Relaxed crystal structures

Y3IrO (Cmcm), relaxed in r2SCAN+rVV10:
{"group": "Cmcm", "cell": {"a": 3.705, "b": 12.088, "c": 8.973}, "sites": [["Y", "4c", 0, 0.0628, 0.25], ["Y", "8f", 0, 0.3637, 0.0642], ["Ir", "4c", 0, 0.742, 0.25], ["O", "4a", 0, 0, 0]]}

YAs (Fm-3m), no spin, relaxed in r2SCAN+rVV10:
{"group": "Fm-3m", "cell": {"a": 5.805}, "sites": [["Y", "4a", 0, 0, 0], ["As", "4b", 0.5, 0.5, 0.5]]}

YO (Fm-3m), no spin, relaxed in r2SCAN+rVV10:
{"group": "Fm-3m", "cell": {"a": 4.782}, "sites": [["Y", "4a", 0, 0, 0], ["O", "4b", 0.5, 0.5, 0.5]]}

Y3CdO (Pm-3m), relaxed in r2SCAN+rVV10:
{"group": "Pm-3m", "cell": {"a": 4.76}, "sites": [["Y", "3c", 0, 0.5, 0.5], ["Cd", "1a", 0, 0, 0], ["O", "1b", 0.5, 0.5, 0.5]]}

Y (Fm-3m), no spin, relaxed in r2SCAN+rVV10:
{"group": "Fm-3m", "cell": {"a": 5.076}, "sites": [["Y", "4a", 0, 0, 0]]}
